Relaxed structures: Pnnm FeSe2(101) on Pm-3m RbMnF3(100)

1 cell of FeSe2(101) on 1 of RbMnF3(100), with [10-1] along [011]; the film is strained by +3.4% and −0.3% in the plane and −0.3% along its normal. The learned potential PET-MAD placed the film on the substrate, for up to three pairs of terminations. DFT then relaxed up to 6 Å on each side of the interface, with the rest of the substrate held and the rest of the film rigid, and the same atoms of each slab alone.

The interface (30 F, 16 Fe, 10 Mn, 10 Rb and 32 Se atoms), relaxed in r2SCAN+rVV10:
98
Lattice="5.9398 0 0 0 5.9398 0 0 0 56" pbc="T T F"
Rb 2.974 0.003 7.209
F 5.937 0.001 7.154
Rb -0.001 2.969 7.21
F 2.97 2.969 7.155
F 1.486 1.484 9.135
F 4.454 1.485 9.136
Mn 2.968 2.968 9.116
F 1.483 4.454 9.134
F 4.457 4.453 9.136
Mn 5.939 5.938 9.116
F 2.97 2.97 11.134
F 0 5.939 11.133
Rb 2.969 0.001 11.156
Rb 5.939 2.97 11.158
Mn 0 0 13.137
F 1.485 1.485 13.137
F 4.455 1.485 13.137
Mn 2.97 2.97 13.137
F 1.485 4.455 13.137
F 4.455 4.455 13.137
F 0 0 15.237
Rb 2.97 0 15.237
Rb 0 2.97 15.237
F 2.97 2.97 15.237
Mn 0 0 17.337
F 1.485 1.485 17.337
F 4.455 1.485 17.337
Mn 2.97 2.97 17.337
F 1.485 4.455 17.337
F 4.455 4.455 17.337
F 0 0 19.437
Rb 2.97 0 19.437
Rb 0 2.97 19.437
F 2.97 2.97 19.437
Mn 5.938 0.003 21.51
F 1.483 1.488 21.47
F 4.454 1.483 21.47
Mn 2.968 2.967 21.511
F 1.482 4.457 21.519
F 4.451 4.454 21.519
Rb 2.961 0.015 23.585
F 0.003 0.099 23.584
F 2.973 2.874 23.584
Rb 5.931 2.958 23.585
F 1.473 4.429 25.431
F 4.444 4.484 25.43
Mn 2.953 2.977 25.629
Mn 5.922 5.937 25.628
F 1.506 1.449 25.741
F 4.476 1.524 25.74
Se 3.19 3.77 28.154
Se 0.22 5.156 28.155
Fe 5.301 3.051 28.817
Fe 2.331 5.875 28.817
Se 4.524 0.802 29.228
Se 1.554 2.184 29.228
Se 5.236 3.766 30.988
Se 2.267 5.16 30.988
Fe 4.407 0.01 31.542
Fe 1.436 2.977 31.541
Se 0.632 0.79 32.139
Se 3.601 2.197 32.139
Se 1.403 3.754 33.772
Se 4.378 5.174 33.773
Fe 0.601 0.007 34.381
Fe 3.57 2.979 34.377
Se 2.766 0.778 34.984
Se 5.734 2.199 34.984
Se 3.537 3.754 36.622
Se 0.572 5.174 36.623
Fe 2.735 0.007 37.23
Fe 5.703 2.979 37.226
Se 4.9 0.778 37.834
Se 1.927 2.199 37.833
Se 5.671 3.754 39.471
Se 2.706 5.174 39.472
Fe 4.868 0.007 40.08
Fe 1.897 2.979 40.076
Se 1.093 0.778 40.683
Se 4.061 2.199 40.683
Se 1.864 3.754 42.321
Se 4.84 5.174 42.322
Fe 1.062 0.007 42.929
Fe 4.031 2.979 42.925
Se 3.227 0.778 43.533
Se 0.255 2.199 43.532
Se 4.016 3.762 45.166
Se 1.046 5.157 45.166
Fe 3.21 0.004 45.777
Fe 0.241 2.974 45.774
Se 5.357 0.792 46.322
Se 2.386 2.186 46.321
Se 0.11 3.76 48.089
Se 3.08 5.154 48.088
Fe 5.28 0.104 48.445
Fe 2.312 2.874 48.444
Se 1.456 0.801 49.15
Se 4.425 2.174 49.151

The strained slab of Pnnm FeSe2(101) alone (16 Fe and 32 Se atoms), relaxed in r2SCAN+rVV10:
48
Lattice="5.9398 0 0 0 5.9398 0 0 0 34.56" pbc="T T F"
Se 3.255 3.798 6.794
Se 0.285 5.137 6.794
Fe 5.331 3.077 7.486
Fe 2.361 5.857 7.486
Se 4.555 0.806 7.837
Se 1.586 2.189 7.836
Se 5.273 3.773 9.601
Se 2.303 5.161 9.602
Fe 4.426 0.008 10.165
Fe 1.455 2.986 10.164
Se 0.654 0.799 10.761
Se 3.623 2.196 10.761
Se 1.428 3.757 12.399
Se 4.403 5.177 12.4
Fe 0.626 0.011 13.008
Fe 3.595 2.982 13.003
Se 2.791 0.781 13.611
Se 5.758 2.202 13.611
Se 3.562 3.757 15.249
Se 0.597 5.177 15.25
Fe 2.759 0.011 15.857
Fe 5.728 2.982 15.853
Se 4.924 0.781 16.46
Se 1.952 2.202 16.46
Se 5.695 3.757 18.098
Se 2.731 5.177 18.099
Fe 4.893 0.011 18.707
Fe 1.922 2.982 18.703
Se 1.118 0.781 19.31
Se 4.086 2.202 19.31
Se 1.889 3.757 20.948
Se 4.864 5.177 20.949
Fe 1.087 0.011 21.556
Fe 4.056 2.982 21.552
Se 3.252 0.781 22.16
Se 0.28 2.202 22.159
Se 4.04 3.765 23.793
Se 1.071 5.161 23.793
Fe 3.235 0.007 24.403
Fe 0.266 2.977 24.401
Se 5.381 0.795 24.949
Se 2.411 2.19 24.948
Se 0.135 3.764 26.716
Se 3.105 5.158 26.715
Fe 5.305 0.108 27.072
Fe 2.336 2.877 27.071
Se 1.481 0.804 27.777
Se 4.45 2.178 27.778

The interface (30 F, 16 Fe, 10 Mn, 10 Rb and 32 Se atoms), relaxed in r2SCAN+rVV10:
98
Lattice="5.9398 0 0 0 5.9398 0 0 0 56" pbc="T T F"
F 4.606 1.336 6.83
F 1.64 1.644 6.831
F 4.3 4.301 6.83
F 1.327 4.615 6.829
Mn 2.978 2.962 6.94
Mn 5.931 5.936 6.939
Rb 2.966 0 8.852
F 5.935 0 8.942
Rb 0.004 2.971 8.852
F 2.972 2.969 8.944
F 1.486 1.484 10.923
F 4.451 1.486 10.924
Mn 2.969 2.968 10.938
F 1.484 4.454 10.923
F 4.456 4.455 10.924
Mn 5.937 5.938 10.938
F 0 0 12.93
Rb 2.97 0 12.93
Rb 0 2.97 12.93
F 2.97 2.97 12.93
Mn 0 0 15.03
F 1.485 1.485 15.03
F 4.455 1.485 15.03
Mn 2.97 2.97 15.03
F 1.485 4.455 15.03
F 4.455 4.455 15.03
F 0 0 17.13
Rb 2.97 0 17.13
Rb 0 2.97 17.13
F 2.97 2.97 17.13
Mn 0 0 19.23
F 1.485 1.485 19.23
F 4.455 1.485 19.23
Mn 2.97 2.97 19.23
F 1.485 4.455 19.23
F 4.455 4.455 19.23
F 0.005 0.006 21.306
Rb 0.003 2.967 21.28
F 2.978 2.959 21.306
Rb 2.972 5.939 21.278
F 1.486 1.489 23.33
F 4.461 1.476 23.335
F 1.486 4.439 23.3
F 4.458 4.458 23.303
Mn 2.979 2.966 23.391
Mn 0.007 5.934 23.384
Rb 5.927 2.982 25.336
Rb 2.94 5.913 25.29
F 3.035 3.005 25.416
F 0.069 5.881 25.398
Se 4.439 0.541 28.242
Se 1.466 1.874 28.233
Fe 3.564 2.613 28.918
Fe 0.597 5.747 28.919
Se 5.764 3.485 29.295
Se 2.794 4.875 29.296
Se 0.521 0.511 31.083
Se 3.491 1.903 31.081
Fe 5.628 2.689 31.635
Fe 2.656 5.664 31.634
Se 1.855 3.474 32.231
Se 4.824 4.879 32.231
Se 2.625 0.497 33.87
Se 5.6 1.917 33.871
Fe 1.823 2.69 34.479
Fe 4.791 5.662 34.475
Se 3.987 3.461 35.082
Se 1.015 4.882 35.082
Se 4.758 0.497 36.72
Se 1.794 1.917 36.721
Fe 3.956 2.69 37.328
Fe 0.985 5.662 37.324
Se 0.181 3.461 37.932
Se 3.149 4.882 37.931
Se 0.952 0.497 39.57
Se 3.927 1.917 39.57
Fe 0.15 2.69 40.178
Fe 3.119 5.662 40.174
Se 2.315 3.461 40.781
Se 5.282 4.882 40.781
Se 3.086 0.497 42.419
Se 0.121 1.917 42.42
Fe 2.284 2.69 43.027
Fe 5.252 5.662 43.023
Se 4.449 3.461 43.631
Se 1.476 4.882 43.63
Se 5.237 0.505 45.264
Se 2.268 1.901 45.264
Fe 4.432 2.687 45.875
Fe 1.462 5.657 45.872
Se 0.638 3.475 46.42
Se 3.608 4.869 46.419
Se 1.331 0.503 48.187
Se 4.302 1.897 48.186
Fe 0.562 2.787 48.543
Fe 3.533 5.557 48.542
Se 2.678 3.483 49.248
Se 5.646 4.857 49.249
